Relaxed point defects in Lu4Hf3O12 (P-1)

Each is one defect in a periodic cell, named by the atoms that it adds and removes. Nearby atoms may have rearranged, and its site needn't be the most stable one. Unless it was free, the lattice is the bulk crystal's, which may come from another functional.

Hf in place of one O atom (Hf19Lu24O71, charge +2, atomic moments summing to 1.7 μB), loosely relaxed in r2SCAN:
114
Lattice="-7.2972 6.2581 -0.0024 2.0277 2.4069 -12.1709 -11.4948 -6.2566 -0.0018" pbc="T T T"
O -7.999 -1.4 -11.791
O -9.017 4.893 -11.805
O -2.762 4.862 -11.809
O -10.154 -2.909 -11.742
O -11.193 3.373 -11.702
O -4.931 3.356 -11.72
Lu -13.194 4.204 -11.511
Lu -6.91 4.215 -11.489
Lu -0.649 4.189 -11.537
O -13.324 1.703 -11.083
Hf -6.002 7.536 -11.069
Hf -11.275 1.256 -11.033
Hf -4.967 1.294 -11.022
O -7.04 1.692 -11.006
O -0.754 1.666 -11.028
O -10.826 -0.59 -10.257
O -5.604 5.692 -10.263
O -4.585 -0.558 -10.246
Lu -9.007 -1.861 -9.981
Lu -3.759 4.391 -9.961
Lu -10.012 4.491 -9.981
O -16.11 2.146 -9.711
O -3.563 2.145 -9.665
O -9.831 2.183 -9.697
O -6.644 -2.427 -9.455
O -1.435 3.853 -9.496
O -7.698 3.874 -9.441
Hf -14.178 1.813 -9.167
Hf -7.829 1.842 -9.089
Hf -1.585 1.827 -9.097
O -12.193 1.272 -8.863
O -5.897 1.404 -8.68
O 0.369 1.382 -8.702
O -14.405 -0.227 -8.644
O -8.099 -0.223 -8.646
O -9.196 6.084 -8.607
Lu -11.998 -0.848 -8.337
Lu -5.698 -0.77 -8.314
Lu -6.685 5.492 -8.32
O -10.083 -1.963 -7.959
O -4.82 4.303 -7.986
O -11.102 4.367 -8.026
Lu -10.845 2.349 -7.707
Lu -9.732 -4.017 -7.268
Lu -4.455 2.291 -7.288
O -14.744 2.036 -7.212
O -2.219 2.174 -7.173
O -8.515 2.12 -7.141
Hf -8.767 -0.922 -6.81
Hf -15.13 -0.667 -6.743
Hf -9.904 5.527 -6.715
O -6.736 -1.465 -6.517
O -13.043 -1.281 -6.47
O -4.426 0.174 -6.539
O -7.822 5.021 -6.525
O -5.465 6.435 -6.537
O -8.874 -2.642 -5.657
O -9.935 3.698 -5.677
O -3.691 3.826 -5.653
O -11.315 -3.98 -5.623
O -12.203 2.175 -5.631
O -6.027 2.249 -5.631
Hf -7.713 3.303 -5.485
Hf -9.767 1.42 -5.393
Hf -14.149 2.984 -5.442
Hf -1.651 3.156 -5.443
O -2.022 0.283 -4.997
O -14.57 0.443 -5.021
O -8.272 0.069 -4.941
Lu -5.995 0.108 -4.921
Lu -7.06 6.461 -4.873
Lu -12.413 0.096 -4.768
O -5.731 -1.897 -4.17
O -6.64 4.453 -4.157
O -11.974 -1.889 -4.139
Lu -10.072 -3.025 -3.863
Lu -4.772 3.182 -3.856
Lu -11.197 3.328 -3.812
O -8.528 2.495 -3.691
O -10.787 1.048 -3.552
O -2.397 2.599 -3.558
O -7.563 -3.663 -3.501
O -4.619 0.991 -3.475
O -17.153 1.078 -3.444
Hf -2.655 0.573 -3.075
Hf -15.217 0.595 -3.041
Hf -8.842 0.511 -2.865
O -15.321 -1.444 -2.697
O -10.072 4.783 -2.701
O -9.079 -1.475 -2.632
O -13.185 0.268 -2.521
O -0.685 0.258 -2.514
O -6.919 0.217 -2.429
Lu -13.031 -2.015 -2.191
Lu -6.767 -2.038 -2.174
Lu -7.775 4.243 -2.231
O -11.182 -3.281 -1.907
O -5.928 2.946 -1.944
O -12.208 2.956 -1.91
Hf -10.781 -5.142 -1.169
O -16.015 0.744 -1.148
O -9.787 0.72 -1.104
O -3.477 0.696 -1.146
Hf -11.858 1.114 -1.072
Hf -5.523 1.107 -1.12
Lu -16.14 -1.824 -0.664
Lu -9.892 -1.84 -0.59
Lu -3.581 -1.792 -0.637
O -6.633 5.288 -0.498
O -14.032 -2.484 -0.353
O -11.882 -0.958 -0.445
O -5.579 -0.974 -0.421
O -8.775 3.763 -0.391
O -7.77 -2.468 -0.338

Hf in place of one O atom (Hf19Lu24O71, charge +4), loosely relaxed in r2SCAN:
114
Lattice="-7.2972 6.2581 -0.0024 2.0277 2.4069 -12.1709 -11.4948 -6.2566 -0.0018" pbc="T T T"
O -2.758 4.744 -11.752
O -8.996 4.874 -11.807
O -8.004 -1.271 -11.716
O -4.911 3.343 -11.72
O -11.192 3.389 -11.735
O -10.183 -2.966 -11.563
Lu -0.67 4.134 -11.451
Lu -6.905 4.159 -11.482
Lu -13.152 4.259 -11.525
O -13.298 1.757 -11.106
Hf -11.209 1.3 -11.002
Hf -4.973 1.29 -11.008
O -7.018 1.727 -11.027
O -0.829 1.699 -10.992
Hf -6.097 7.529 -10.804
O -10.836 -0.578 -10.262
O -4.596 -0.587 -10.273
O -5.566 5.654 -10.218
Lu -10.011 4.415 -9.96
Lu -8.961 -1.823 -9.857
Lu -3.749 4.356 -9.894
O -16.069 2.145 -9.663
O -3.556 2.112 -9.659
O -9.808 2.153 -9.698
O -6.656 -2.382 -9.496
O -7.701 3.85 -9.456
O -1.444 3.842 -9.412
Hf -7.844 1.825 -9.115
Hf -1.627 1.816 -9.056
Hf -14.096 1.856 -9.116
O 0.4 1.344 -8.792
O -12.138 1.38 -8.791
O -5.88 1.385 -8.723
O -14.393 -0.187 -8.633
O -8.119 -0.193 -8.605
O -9.161 6.047 -8.588
Lu -11.938 -0.786 -8.322
Lu -5.68 -0.786 -8.317
Lu -6.687 5.411 -8.322
O -10.061 -1.963 -7.989
O -11.095 4.284 -8.016
O -4.798 4.267 -7.961
Lu -9.691 -3.959 -7.308
Lu -10.769 2.278 -7.314
Lu -4.495 2.262 -7.257
O -14.761 2.145 -7.211
O -8.509 2.067 -7.169
O -2.246 2.1 -7.127
Hf -15.118 -0.694 -6.752
Hf -8.859 -0.7 -6.725
Hf -9.945 5.511 -6.742
O -10.689 0.18 -6.582
O -4.447 0.154 -6.556
O -5.464 6.445 -6.647
O -13.06 -1.353 -6.525
O -6.794 -1.359 -6.528
O -7.809 4.829 -6.523
O -8.951 -2.475 -5.667
O -12.324 2.263 -5.652
O -9.967 3.748 -5.673
O -11.296 -3.988 -5.626
O -3.693 3.81 -5.624
Hf -6.862 -3.112 -5.506
O -6.048 2.268 -5.55
Hf -7.933 3.052 -5.516
Hf -1.654 3.172 -5.452
Lu -7.131 6.433 -5.198
O -14.434 0.402 -5.07
Lu -12.193 0.135 -4.974
O -8.248 0.3 -5.022
O -2.025 0.257 -5.009
Lu -6.012 0.098 -4.917
O -11.967 -1.868 -4.165
O -5.698 -1.891 -4.173
O -6.682 4.488 -4.076
Lu -10.093 -3.018 -3.886
Lu -4.708 3.027 -3.882
Lu -11.124 3.202 -3.894
O -7.672 -3.568 -3.607
O -8.632 2.543 -3.627
O -4.539 0.908 -3.487
O -10.888 1.037 -3.47
O -2.421 2.619 -3.533
Hf -14.948 0.778 -3.193
Hf -8.943 0.519 -3.108
Hf -2.595 0.552 -3.075
O -9.095 -1.462 -2.723
O -0.397 0.427 -2.686
O -9.986 4.772 -2.654
Hf -5.874 5.644 -2.679
O -15.496 -1.373 -2.624
O -13.201 0.236 -2.454
O -6.955 0.279 -2.49
Lu -13.023 -1.978 -2.185
Lu -6.749 -1.969 -2.208
Lu -7.987 3.89 -2.149
O -11.196 -3.201 -1.914
O -12.202 2.983 -1.928
O -5.896 2.965 -1.93
O -16.335 1.046 -1.607
O -9.72 0.737 -1.157
O -3.432 0.704 -1.156
Hf -5.538 1.04 -1.129
Hf -11.784 1.149 -1.12
Hf -10.944 -4.868 -0.86
O -6.46 5.455 -0.68
Lu -3.595 -1.799 -0.61
Lu -9.841 -1.703 -0.65
O -5.579 -0.963 -0.461
O -14.016 -2.538 -0.365
O -7.763 -2.444 -0.374
Lu -16.091 -2.021 -0.414
O -11.863 -0.939 -0.437
O -8.749 3.828 -0.235

Hf in place of one O atom (Hf19Lu24O71, charge +6), loosely relaxed in r2SCAN:
114
Lattice="-7.2972 6.2581 -0.0024 2.0277 2.4069 -12.1709 -11.4948 -6.2566 -0.0018" pbc="T T T"
O -2.773 4.797 -11.817
O -8.98 4.884 -11.78
O -8.008 -1.272 -11.729
O -4.906 3.345 -11.685
O -11.169 3.376 -11.694
O -10.188 -3.075 -11.53
Lu -6.902 4.17 -11.476
Lu -0.692 4.103 -11.418
Lu -13.131 4.239 -11.449
Hf -11.135 1.289 -10.96
O -13.197 1.712 -11.022
O -7.016 1.725 -11.015
Hf -4.994 1.278 -10.948
O -0.892 1.668 -10.911
Hf -6.194 7.498 -10.638
O -10.813 -0.622 -10.281
O -4.596 -0.6 -10.244
O -5.599 5.631 -10.19
Lu -9.996 4.414 -9.926
Lu -3.746 4.358 -9.923
Lu -8.916 -1.846 -9.83
O -9.8 2.143 -9.654
O -16.067 2.1 -9.635
O -3.576 2.117 -9.636
O -6.657 -2.402 -9.467
O -7.7 3.837 -9.449
O -1.469 3.833 -9.402
Hf -14.063 1.824 -9.073
Hf -7.833 1.814 -9.093
Hf -1.68 1.8 -8.997
O -14.388 -0.205 -8.659
O -12.117 1.343 -8.729
O 0.362 1.304 -8.699
O -5.867 1.367 -8.724
O -8.099 -0.206 -8.596
O -9.204 6.043 -8.574
Lu -11.901 -0.82 -8.323
Lu -5.669 -0.799 -8.283
Lu -6.676 5.351 -8.292
O -10.029 -1.985 -7.985
O -4.772 4.247 -7.972
O -11.094 4.291 -7.982
Lu -9.655 -3.976 -7.3
Lu -10.753 2.283 -7.3
O -14.726 2.126 -7.185
O -8.491 2.064 -7.154
Lu -4.52 2.249 -7.229
O -2.291 2.023 -7.06
Hf -15.087 -0.737 -6.808
Hf -8.83 -0.713 -6.718
Hf -2.666 -0.724 -6.702
O -10.654 0.168 -6.597
O -5.416 6.414 -6.627
O -13.045 -1.405 -6.548
O -6.778 -1.348 -6.501
O -4.466 0.162 -6.488
O -7.847 4.85 -6.543
O -11.301 -3.975 -5.668
O -8.913 -2.504 -5.67
O -12.314 2.249 -5.633
O -9.978 3.766 -5.649
O -3.694 3.804 -5.611
Hf -6.836 -3.093 -5.491
O -6.056 2.289 -5.503
Hf -7.962 3.078 -5.509
Hf -1.652 3.147 -5.434
Lu -7.114 6.437 -5.255
O -14.354 0.37 -5.125
Lu -12.118 0.102 -5.028
O -8.251 0.262 -4.995
Lu -6.033 0.117 -4.869
O -1.988 0.252 -4.904
O -11.957 -1.88 -4.168
O -5.705 -1.873 -4.147
O -6.831 4.516 -4.125
Lu -10.055 -3.05 -3.921
Lu -4.71 3.069 -3.893
Lu -11.168 3.162 -3.89
O -17.007 0.885 -3.736
O -8.727 2.513 -3.661
O -7.618 -3.607 -3.556
O -2.423 2.601 -3.492
O -10.931 0.983 -3.431
Hf -14.903 0.694 -3.345
O -4.62 0.998 -3.325
Hf -8.974 0.498 -3.092
Hf -2.671 0.55 -3.006
O -15.459 -1.285 -2.764
O -9.072 -1.487 -2.71
O -10.163 4.774 -2.665
Hf -5.927 5.531 -2.649
O -13.259 0.276 -2.384
O -6.985 0.347 -2.438
Lu -12.964 -1.951 -2.202
Lu -6.757 -1.984 -2.193
O -0.52 0.051 -2.209
Lu -8.221 3.929 -2.237
O -11.167 -3.238 -1.967
O -12.215 2.981 -1.89
O -5.995 3.538 -1.862
O -3.45 0.642 -1.074
O -9.72 0.744 -1.139
Hf -5.553 0.985 -1.074
Hf -11.79 1.158 -1.094
O -16.811 0.219 -0.942
Hf -11.08 -4.814 -0.814
Lu -3.624 -1.798 -0.554
Lu -9.81 -1.693 -0.637
O -13.968 -2.603 -0.417
Lu -15.928 -1.936 -0.41
O -11.846 -0.964 -0.438
O -5.597 -0.935 -0.447
O -7.754 -2.484 -0.35
O -8.701 3.928 -0.22

Hf in place of one O atom (Hf19Lu24O71, charge -2), relaxed in r2SCAN:
114
Lattice="-7.2972 6.2581 -0.0024 2.0277 2.4069 -12.1709 -11.4948 -6.2566 -0.0018" pbc="T T T"
O -7.992 -1.416 -11.822
O -9.014 4.889 -11.797
O -2.766 4.872 -11.835
O -10.174 -2.915 -11.744
O -4.911 3.376 -11.684
O -11.195 3.379 -11.635
Lu -0.65 4.21 -11.568
Lu -13.184 4.209 -11.51
Lu -6.916 4.191 -11.548
O -13.336 1.679 -11.094
O -7.004 1.746 -11.054
Hf -5.978 7.529 -11.083
Hf -11.25 1.318 -11.009
Hf -4.954 1.306 -10.964
O -0.73 1.622 -10.994
O -10.806 -0.568 -10.283
O -5.593 5.708 -10.255
O -4.553 -0.546 -10.205
Lu -8.975 -1.87 -9.979
Lu -10.011 4.444 -9.97
Lu -3.727 4.406 -9.983
O -16.048 2.13 -9.813
O -9.79 2.186 -9.698
O -3.514 2.175 -9.65
O -1.376 3.847 -9.527
O -7.657 3.902 -9.473
O -6.623 -2.441 -9.448
Hf -14.133 1.812 -9.201
Hf -7.815 1.868 -9.176
Hf -1.524 1.843 -9.072
O -7.978 -0.177 -8.896
O -12.137 1.418 -8.867
O -14.295 -0.231 -8.704
O -5.85 1.449 -8.736
O 0.408 1.436 -8.588
O -9.119 6.081 -8.607
Lu -11.948 -0.771 -8.392
Lu -5.719 -0.778 -8.293
Lu -6.668 5.506 -8.28
O -9.913 -1.924 -7.983
O -11.073 4.321 -8.022
O -4.74 4.385 -8.004
Lu -10.754 2.326 -7.386
Lu -4.444 2.353 -7.328
O -14.82 1.84 -7.223
O -8.525 1.965 -7.222
O -2.228 2.205 -7.171
Lu -9.725 -3.864 -7.084
Hf -8.845 -0.379 -6.91
O -10.748 0.245 -6.862
Hf -15.066 -0.557 -6.763
O -4.335 0.213 -6.657
Hf -9.832 5.476 -6.741
O -13.012 -1.298 -6.529
O -6.876 -1.32 -6.528
O -7.801 4.806 -6.547
O -5.46 6.437 -6.488
O -12.144 2.15 -5.657
O -5.949 2.311 -5.693
O -9.931 3.712 -5.691
O -11.388 -4.01 -5.569
O -3.698 3.93 -5.64
Hf -14.135 2.549 -5.414
Hf -7.912 2.909 -5.413
Hf -1.725 3.201 -5.438
O -7.962 0.635 -5.094
Lu -11.779 0.004 -5.009
Lu -5.808 0.133 -5.05
O -2.018 0.23 -5.009
O -14.449 0.466 -4.974
Lu -7.064 6.325 -4.907
Hf -8.077 -1.542 -4.569
O -5.78 -1.928 -4.189
O -6.787 4.305 -4.186
O -12.141 -1.885 -4.098
Lu -11.152 3.213 -3.875
Lu -4.843 3.198 -3.892
Lu -10.311 -3.102 -3.814
O -2.477 2.583 -3.575
O -8.746 2.588 -3.533
O -7.62 -3.649 -3.445
O -17.223 0.98 -3.391
O -4.67 1.013 -3.426
O -11.06 1.084 -3.258
Hf -9.033 0.518 -3.115
Hf -2.683 0.56 -3.075
Hf -15.207 0.605 -3.016
O -15.389 -1.452 -2.715
O -10.156 4.799 -2.717
O -9.115 -1.602 -2.572
O -0.749 0.23 -2.487
O -7.04 0.204 -2.365
Lu -7.846 4.218 -2.26
Lu -13.114 -1.951 -2.163
O -13.367 0.275 -2.237
Lu -6.726 -2.02 -2.083
O -12.191 3.025 -1.863
O -5.966 2.957 -1.944
O -11.321 -3.308 -1.844
Hf -10.8 -5.157 -1.171
Hf -5.594 1.087 -1.177
O -16.043 0.725 -1.12
O -9.787 0.668 -1.108
O -3.495 0.689 -1.144
Hf -11.806 1.127 -1.148
Lu -16.167 -1.824 -0.679
Lu -9.886 -1.813 -0.603
Lu -3.592 -1.795 -0.642
O -6.654 5.28 -0.513
O -11.881 -0.963 -0.416
O -5.567 -0.953 -0.362
O -8.787 3.76 -0.393
O -14.065 -2.469 -0.34
O -7.752 -2.468 -0.259

Hf in place of one O atom (Hf19Lu24O71, charge -4), relaxed in r2SCAN:
114
Lattice="-7.2972 6.2581 -0.0024 2.0277 2.4069 -12.1709 -11.4948 -6.2566 -0.0018" pbc="T T T"
O -10.183 -2.917 -11.76
O -8.001 -1.428 -11.848
O -9.029 4.893 -11.775
O -2.772 4.863 -11.837
O -4.928 3.382 -11.652
O -11.2 3.38 -11.637
Lu -0.671 4.171 -11.612
Lu -13.188 4.196 -11.51
Lu -6.925 4.195 -11.539
O -13.331 1.674 -11.086
O -7.035 1.757 -11.085
Hf -5.992 7.524 -11.056
Hf -11.249 1.318 -11.011
Hf -4.968 1.327 -10.959
O -0.73 1.643 -11
O -10.79 -0.564 -10.29
O -4.534 -0.537 -10.207
O -5.611 5.713 -10.223
Lu -8.982 -1.871 -10.008
Lu -3.735 4.412 -9.984
Lu -9.994 4.487 -9.905
O -16.029 2.135 -9.82
O -9.8 2.197 -9.685
O -3.512 2.191 -9.667
O -1.366 3.86 -9.566
O -6.602 -2.447 -9.454
O -7.666 3.901 -9.462
Hf -14.121 1.811 -9.185
Hf -7.82 1.862 -9.198
Hf -1.536 1.825 -9.064
O -7.958 -0.186 -8.941
O -12.131 1.391 -8.866
O -5.847 1.488 -8.806
O -14.296 -0.234 -8.705
O 0.426 1.458 -8.617
O -9.107 6.112 -8.592
Lu -11.95 -0.797 -8.387
Lu -5.691 -0.759 -8.317
Lu -6.744 5.523 -8.244
O -9.887 -1.918 -7.999
O -11.075 4.298 -7.962
O -4.764 4.414 -8.005
Lu -10.725 2.295 -7.395
Lu -4.44 2.384 -7.361
O -14.8 1.844 -7.22
O -8.463 1.896 -7.238
O -2.227 2.358 -7.239
Lu -9.701 -3.855 -7.093
Hf -8.808 -0.369 -6.928
O -10.724 0.226 -6.851
Hf -15.059 -0.583 -6.758
O -4.323 0.287 -6.846
O -13.013 -1.284 -6.513
O -6.84 -1.281 -6.545
O -7.836 4.786 -6.486
Hf -9.941 5.399 -6.465
O -5.461 6.448 -6.498
O -12.179 2.156 -5.7
O -5.88 2.267 -5.686
O -9.842 3.495 -5.677
O -11.318 -3.946 -5.593
O -3.695 3.934 -5.632
Hf -14.162 2.523 -5.376
Hf -7.846 2.837 -5.381
Hf -1.726 3.116 -5.416
O -1.837 0.554 -5.156
Lu -5.609 0.036 -5.097
O -7.914 0.627 -5.072
Lu -11.765 0.007 -4.998
O -14.502 0.46 -4.954
Lu -7.022 6.332 -4.901
Hf -8.074 -1.516 -4.57
O -5.903 -1.975 -4.159
O -6.745 4.302 -4.182
O -12.172 -1.896 -4.098
Lu -4.834 3.189 -3.874
Lu -11.21 3.383 -3.944
Lu -10.313 -3.08 -3.815
O -2.552 2.553 -3.578
O -8.614 2.562 -3.488
O -7.668 -3.658 -3.416
O -17.226 0.998 -3.368
Hf -2.801 0.418 -3.271
O -4.786 1.04 -3.326
O -11.044 1.147 -3.286
Hf -9.031 0.548 -3.107
Hf -15.215 0.602 -2.993
O -15.392 -1.45 -2.697
O -9.13 -1.6 -2.568
O -0.768 0.196 -2.577
O -10.069 4.713 -2.622
O -7.096 0.191 -2.27
Lu -13.144 -1.976 -2.172
O -13.359 0.272 -2.25
Lu -7.842 4.223 -2.246
Lu -6.763 -2.012 -2.055
O -11.35 -3.316 -1.853
O -12.214 3.047 -1.857
O -5.957 2.984 -1.91
Hf -10.841 -5.183 -1.22
O -3.518 0.633 -1.181
Hf -5.582 1.088 -1.203
Hf -11.812 1.16 -1.163
O -16.064 0.701 -1.109
O -9.81 0.696 -1.111
Lu -16.178 -1.824 -0.669
Lu -9.907 -1.825 -0.608
Lu -3.595 -1.787 -0.62
O -6.664 5.287 -0.502
O -11.893 -0.965 -0.422
O -8.774 3.758 -0.353
O -14.077 -2.476 -0.335
O -5.583 -0.958 -0.343
O -7.777 -2.477 -0.235

Hf in place of one O atom (Hf19Lu24O71, charge +3, atomic moments summing to 0.8 μB), loosely relaxed in r2SCAN:
114
Lattice="-7.2972 6.2581 -0.0024 2.0277 2.4069 -12.1709 -11.4948 -6.2566 -0.0018" pbc="T T T"
O -2.766 4.762 -11.754
O -9.007 4.871 -11.81
O -8.016 -1.272 -11.717
O -4.916 3.344 -11.721
O -11.195 3.379 -11.736
O -10.19 -2.936 -11.541
Lu -0.681 4.142 -11.451
Lu -13.166 4.247 -11.546
Lu -6.904 4.175 -11.508
O -13.292 1.748 -11.098
Hf -11.211 1.292 -11.006
Hf -4.973 1.289 -11.02
O -7.019 1.713 -11.03
O -0.82 1.698 -11.005
Hf -6.073 7.533 -10.858
O -4.593 -0.588 -10.279
O -10.836 -0.573 -10.245
O -5.565 5.661 -10.234
Lu -10.014 4.41 -9.963
Lu -8.962 -1.818 -9.857
Lu -3.754 4.357 -9.904
O -16.067 2.149 -9.662
O -3.551 2.111 -9.672
O -9.805 2.153 -9.695
O -6.651 -2.38 -9.501
O -7.692 3.854 -9.474
O -1.446 3.844 -9.411
Hf -7.839 1.833 -9.111
Hf -1.616 1.815 -9.068
Hf -14.095 1.856 -9.12
O 0.404 1.35 -8.804
O -12.138 1.383 -8.777
O -5.876 1.383 -8.721
O -14.392 -0.188 -8.632
O -8.117 -0.188 -8.6
O -9.158 6.047 -8.597
Lu -11.938 -0.783 -8.316
Lu -5.673 -0.788 -8.318
Lu -6.689 5.422 -8.335
O -10.059 -1.956 -7.984
O -11.087 4.285 -8.013
O -4.801 4.266 -7.97
Lu -9.688 -3.958 -7.321
Lu -10.758 2.28 -7.305
Lu -4.49 2.261 -7.259
O -14.758 2.15 -7.214
O -8.497 2.085 -7.165
O -2.244 2.09 -7.133
Hf -15.114 -0.697 -6.751
Hf -8.854 -0.695 -6.719
Hf -9.927 5.515 -6.735
O -5.458 6.447 -6.664
O -10.686 0.181 -6.574
O -4.437 0.153 -6.551
O -13.058 -1.352 -6.524
O -6.792 -1.358 -6.527
O -7.808 4.829 -6.537
O -8.945 -2.473 -5.671
O -12.328 2.26 -5.655
O -9.963 3.75 -5.668
O -11.295 -3.98 -5.649
O -6.041 2.258 -5.563
O -3.69 3.803 -5.635
Hf -6.866 -3.119 -5.499
Hf -7.911 3.072 -5.493
Hf -1.649 3.164 -5.454
Lu -7.102 6.44 -5.197
O -14.436 0.403 -5.074
Lu -12.197 0.132 -4.959
O -2.011 0.244 -4.996
O -8.246 0.318 -5.018
Lu -6.009 0.102 -4.913
O -11.969 -1.876 -4.166
O -5.707 -1.892 -4.176
O -6.624 4.494 -4.127
Lu -10.081 -3.031 -3.89
Lu -4.712 3.034 -3.879
Lu -11.132 3.206 -3.893
O -7.675 -3.571 -3.599
O -8.603 2.592 -3.595
O -2.412 2.597 -3.553
O -4.57 0.92 -3.462
O -10.873 1.053 -3.485
Hf -14.955 0.758 -3.185
Hf -2.602 0.543 -3.058
Hf -8.93 0.56 -3.097
O -9.101 -1.443 -2.728
O -10.083 4.769 -2.662
Hf -5.795 5.663 -2.688
O -15.408 -1.43 -2.626
O -13.172 0.221 -2.471
O -6.959 0.274 -2.491
O -0.554 0.27 -2.513
Lu -13.04 -1.997 -2.194
Lu -6.763 -1.968 -2.215
Lu -7.992 4.094 -2.173
O -11.199 -3.245 -1.931
O -12.23 2.964 -1.928
O -5.903 2.984 -1.935
O -16.292 0.999 -1.523
O -9.738 0.722 -1.153
Hf -5.545 1.067 -1.151
O -3.45 0.725 -1.148
Hf -11.796 1.133 -1.127
Hf -10.95 -4.906 -0.856
Lu -9.848 -1.712 -0.659
Lu -3.621 -1.813 -0.61
O -6.486 5.438 -0.593
O -5.591 -0.959 -0.469
O -7.769 -2.451 -0.38
Lu -16.098 -2.01 -0.441
O -11.867 -0.956 -0.439
O -14.007 -2.539 -0.347
O -8.768 3.828 -0.264

Hf in place of one O atom (Hf19Lu24O71, charge +1, atomic moments summing to 0.9 μB), loosely relaxed in r2SCAN:
114
Lattice="-7.2972 6.2581 -0.0024 2.0277 2.4069 -12.1709 -11.4948 -6.2566 -0.0018" pbc="T T T"
O -7.995 -1.402 -11.796
O -9.008 4.891 -11.818
O -2.762 4.867 -11.806
O -10.155 -2.907 -11.744
O -11.185 3.373 -11.719
O -4.925 3.36 -11.71
Lu -13.185 4.203 -11.522
Lu -6.905 4.215 -11.495
Lu -0.649 4.192 -11.532
O -13.321 1.704 -11.089
Hf -5.998 7.537 -11.074
Hf -11.268 1.264 -11.042
Hf -4.965 1.292 -11.016
O -7.028 1.684 -11.006
O -0.751 1.67 -11.025
O -10.821 -0.586 -10.263
O -5.598 5.698 -10.26
O -4.577 -0.561 -10.25
Lu -9.002 -1.859 -9.983
Lu -3.755 4.393 -9.957
Lu -10.006 4.479 -9.992
O -16.103 2.146 -9.719
O -3.556 2.148 -9.667
O -9.821 2.174 -9.711
O -6.637 -2.427 -9.465
O -7.69 3.875 -9.457
O -1.427 3.857 -9.491
Hf -14.167 1.816 -9.169
Hf -7.825 1.838 -9.088
Hf -1.582 1.826 -9.091
O -12.184 1.284 -8.865
O -8.086 -0.224 -8.653
O -5.885 1.398 -8.688
O 0.371 1.381 -8.694
O -14.398 -0.224 -8.645
O -9.197 6.084 -8.621
Lu -11.982 -0.835 -8.328
Lu -5.689 -0.779 -8.312
Lu -6.69 5.487 -8.315
O -10.082 -1.969 -7.97
O -11.089 4.349 -8.036
O -4.817 4.303 -7.986
Lu -10.806 2.323 -7.691
Lu -9.726 -4.015 -7.263
Lu -4.459 2.291 -7.281
O -14.743 2.033 -7.219
O -8.497 2.185 -7.178
O -2.223 2.182 -7.174
Hf -8.787 -0.903 -6.813
Hf -15.121 -0.661 -6.74
Hf -9.904 5.506 -6.712
O -6.735 -1.473 -6.525
O -13.039 -1.282 -6.469
O -4.426 0.17 -6.548
O -7.836 5.026 -6.527
O -5.463 6.433 -6.537
O -8.87 -2.651 -5.656
O -9.963 3.708 -5.664
O -11.32 -3.982 -5.627
O -12.2 2.169 -5.636
O -6.022 2.24 -5.627
O -3.692 3.832 -5.649
Hf -7.746 3.262 -5.499
Hf -9.762 1.405 -5.351
Hf -14.145 2.981 -5.446
Hf -1.653 3.159 -5.441
O -2.032 0.288 -4.997
O -14.564 0.452 -5.029
O -8.245 0.069 -4.948
Lu -5.996 0.1 -4.928
Lu -7.067 6.446 -4.877
Lu -12.376 0.101 -4.75
O -5.739 -1.901 -4.168
O -6.641 4.455 -4.151
O -11.983 -1.895 -4.131
Lu -10.074 -3.02 -3.871
Lu -4.793 3.185 -3.862
Lu -11.2 3.322 -3.805
O -8.539 2.493 -3.668
O -2.403 2.598 -3.556
O -7.562 -3.666 -3.499
O -4.628 0.99 -3.467
O -17.16 1.08 -3.449
O -10.848 1.095 -3.433
Hf -15.219 0.593 -3.054
Hf -2.661 0.575 -3.075
Hf -8.863 0.519 -2.879
O -15.333 -1.447 -2.701
O -10.08 4.786 -2.695
O -9.085 -1.485 -2.632
O -13.21 0.259 -2.507
O -0.692 0.258 -2.513
O -6.931 0.222 -2.418
Lu -13.04 -2.015 -2.19
Lu -6.779 -2.029 -2.178
Lu -7.784 4.232 -2.249
O -11.19 -3.284 -1.908
O -5.934 2.946 -1.938
O -12.231 2.979 -1.889
Hf -10.782 -5.142 -1.176
O -16.018 0.743 -1.155
O -9.774 0.685 -1.075
O -3.478 0.702 -1.143
Hf -11.834 1.118 -1.116
Hf -5.529 1.105 -1.122
Lu -16.144 -1.823 -0.668
Lu -9.89 -1.831 -0.594
Lu -3.585 -1.791 -0.634
O -11.884 -0.962 -0.456
O -6.633 5.29 -0.499
O -14.036 -2.486 -0.354
O -5.579 -0.966 -0.416
O -8.773 3.77 -0.388
O -7.768 -2.468 -0.336
